Relaxed crystal structures

AlOsO4 (Cmmm), relaxed in r2SCAN:
{"group": "Cmmm", "cell": {"a": 6.509, "b": 6.275, "c": 2.902}, "sites": [["Os", "2a", 0, 0, 0], ["Al", "2c", 0.5, 0, 0.5], ["O", "4h", 0.205, 0, 0.5], ["O", "4i", 0, 0.3067, 0]]}

TcSiO4 (Cmmm), relaxed in r2SCAN:
{"group": "Cmmm", "cell": {"a": 6.335, "b": 6.462, "c": 5.456}, "sites": [["Tc", "4k", 0, 0, 0.2316], ["Si", "2b", 0.5, 0, 0], ["Si", "2c", 0.5, 0, 0.5], ["O", "4i", 0, 0.2312, 0], ["O", "4j", 0, 0.2117, 0.5], ["O", "8o", 0.3194, 0, 0.25]]}

AgUO4 (Cmmm), relaxed in r2SCAN:
{"group": "Cmmm", "cell": {"a": 6.914, "b": 6.686, "c": 3.61}, "sites": [["Ag", "2a", 0, 0, 0], ["U", "2c", 0.5, 0, 0.5], ["O", "4h", 0.2252, 0, 0.5], ["O", "4i", 0, 0.3104, 0]]}

CdUO4 (Cmmm), no spin, relaxed in r2SCAN:
{"group": "Cmmm", "cell": {"a": 6.872, "b": 7.058, "c": 3.527}, "sites": [["Cd", "2a", 0, 0, 0], ["U", "2c", 0.5, 0, 0.5], ["O", "4h", 0.217, 0, 0.5], ["O", "4i", 0, 0.32, 0]]}

TiReO4 (Cmmm), relaxed in r2SCAN:
{"group": "Cmmm", "cell": {"a": 6.582, "b": 6.825, "c": 5.738}, "sites": [["Ti", "2b", 0.5, 0, 0], ["Ti", "2c", 0.5, 0, 0.5], ["Re", "4k", 0, 0, 0.2269], ["O", "4i", 0, 0.2184, 0], ["O", "4j", 0, 0.1918, 0.5], ["O", "8o", 0.3026, 0, 0.2507]]}

GeReO4 (Cmmm), relaxed in r2SCAN:
{"group": "Cmmm", "cell": {"a": 6.598, "b": 6.488, "c": 2.88}, "sites": [["Re", "2a", 0, 0, 0], ["Ge", "2c", 0.5, 0, 0.5], ["O", "4h", 0.2124, 0, 0.5], ["O", "4i", 0, 0.3121, 0]]}

GeTcO4 (Cmmm), relaxed in HSE06:
{"group": "Cmmm", "cell": {"a": 6.464, "b": 6.437, "c": 2.923}, "sites": [["Tc", "2a", 0, 0, 0], ["Ge", "2c", 0.5, 0, 0.5], ["O", "4h", 0.2069, 0, 0.5], ["O", "4i", 0, 0.3128, 0]]}
